Relaxed structures: Fe(110) on TaN(10−10) (tungsten carbide structure)

The metal film is strained to fit the substrate, and the learned potential PET-MAD placed it. DFT then relaxed the substrate's upper half and the film's two nearest planes, with the rest of the film rigid.

The substrate's slab alone (36 N and 36 Ta atoms), relaxed in r2SCAN+rVV10:
72
Lattice="0 -8.6401 0 8.7895 -2.88 0 0 0 26.9725" pbc="T T F"
N 2.905 -8.658 5.5
N 5.835 -8.658 5.5
N 8.764 -8.658 5.5
N 2.905 -5.778 5.5
N 5.835 -5.778 5.5
N 8.764 -5.778 5.5
N 2.905 -2.898 5.5
N 5.835 -2.898 5.5
N 8.764 -2.898 5.5
Ta 7.301 -10.097 5.958
Ta 1.441 -7.217 5.958
Ta 4.371 -7.217 5.958
Ta 7.301 -7.217 5.958
Ta 1.441 -4.337 5.958
Ta 4.371 -4.337 5.958
Ta 7.301 -4.337 5.958
Ta 1.441 -1.457 5.958
Ta 4.371 -1.457 5.958
Ta 2.93 -8.641 8.303
Ta 5.86 -8.641 8.303
Ta 0 -5.761 8.303
Ta 2.93 -5.761 8.303
Ta 5.86 -5.761 8.303
Ta 0 -2.881 8.303
Ta 2.93 -2.881 8.303
Ta 5.86 -2.881 8.303
Ta 0 -0.001 8.303
N 7.325 -10.08 9.175
N 1.465 -7.2 9.175
N 4.395 -7.2 9.175
N 7.325 -7.2 9.175
N 1.465 -4.32 9.175
N 4.395 -4.32 9.175
N 7.325 -4.32 9.175
N 1.465 -1.44 9.175
N 4.395 -1.44 9.175
Ta 1.465 -8.64 10.866
Ta 4.395 -8.64 10.866
Ta 7.325 -8.64 10.866
Ta 1.465 -5.76 10.866
Ta 4.395 -5.76 10.866
Ta 7.325 -5.76 10.866
Ta 1.465 -2.88 10.866
Ta 4.395 -2.88 10.866
Ta 7.325 -2.88 10.866
N 5.86 -10.08 11.704
N 0 -7.2 11.704
N 2.93 -7.2 11.704
N 5.86 -7.2 11.704
N 0 -4.32 11.704
N 2.93 -4.32 11.704
N 5.86 -4.32 11.704
N 0 -1.44 11.704
N 2.93 -1.44 11.704
Ta 2.93 -8.641 13.458
Ta 5.86 -8.641 13.458
Ta 0 -5.761 13.458
Ta 2.93 -5.761 13.458
Ta 5.86 -5.761 13.458
Ta 0 -2.881 13.458
Ta 2.93 -2.881 13.458
Ta 5.86 -2.881 13.458
Ta 0 -0.001 13.458
N 7.325 -10.081 14.061
N 1.465 -7.201 14.061
N 4.395 -7.201 14.061
N 7.325 -7.201 14.061
N 1.465 -4.321 14.061
N 4.395 -4.321 14.061
N 7.325 -4.321 14.061
N 1.465 -1.44 14.061
N 4.395 -1.44 14.061

The strained film alone (52 Fe atoms), relaxed in r2SCAN+rVV10:
52
Lattice="0 -8.6401 0 8.7895 -2.88 0 0 0 26.9725" pbc="T T F"
Fe 6.688 -10.235 16.357
Fe 4.659 -8.906 16.357
Fe 7.364 -7.798 16.357
Fe 2.631 -7.577 16.357
Fe 5.335 -6.469 16.357
Fe 0.603 -6.248 16.357
Fe 8.04 -5.361 16.357
Fe 3.307 -5.14 16.357
Fe 6.012 -4.032 16.357
Fe 1.279 -3.811 16.357
Fe 8.716 -2.925 16.357
Fe 3.983 -2.703 16.357
Fe 1.955 -1.374 16.357
Fe 8.038 -9.682 18.328
Fe 3.305 -9.461 18.328
Fe 6.01 -8.353 18.328
Fe 1.277 -8.131 18.328
Fe 8.714 -7.245 18.328
Fe 3.981 -7.024 18.328
Fe 6.686 -5.916 18.328
Fe 1.953 -5.695 18.328
Fe 4.657 -4.587 18.328
Fe 7.362 -3.479 18.328
Fe 2.629 -3.258 18.328
Fe 5.333 -2.15 18.328
Fe 0.601 -1.928 18.328
Fe 6.67 -10.209 20.347
Fe 4.642 -8.88 20.347
Fe 7.347 -7.772 20.347
Fe 2.614 -7.551 20.347
Fe 5.318 -6.443 20.347
Fe 0.585 -6.222 20.347
Fe 8.023 -5.335 20.347
Fe 3.29 -5.114 20.347
Fe 5.994 -4.006 20.347
Fe 1.262 -3.785 20.347
Fe 8.699 -2.899 20.347
Fe 3.966 -2.677 20.347
Fe 1.938 -1.348 20.347
Fe 8.023 -9.655 22.365
Fe 3.29 -9.434 22.365
Fe 5.994 -8.326 22.365
Fe 1.262 -8.105 22.365
Fe 8.699 -7.219 22.365
Fe 3.966 -6.997 22.365
Fe 6.67 -5.889 22.365
Fe 1.938 -5.668 22.365
Fe 4.642 -4.56 22.365
Fe 7.347 -3.452 22.365
Fe 2.614 -3.231 22.365
Fe 5.318 -2.123 22.365
Fe 0.585 -1.902 22.365
